Relaxed crystal structures

InSbO4 (P2/c), relaxed in HSE06:
{"group": "P2/c", "cell": {"a": 4.806, "b": 5.762, "c": 5.216, "beta": 92.93}, "sites": [["In", "2f", 0.5, 0.669, 0.25], ["Sb", "2e", 0, 0.1598, 0.25], ["O", "4g", 0.216, 0.8994, 0.4363], ["O", "4g", 0.2595, 0.3789, 0.4036]]}

GaSbO4 (P21212), relaxed in HSE06:
{"group": "P2_12_12", "cell": {"a": 4.979, "b": 4.55, "c": 5.594}, "sites": [["Sb", "2a", 0, 0, 0.8974], ["Ga", "2b", 0, 0.5, 0.4308], ["O", "4c", 0.169, 0.2617, 0.1349], ["O", "4c", 0.3236, 0.7243, 0.3608]]}
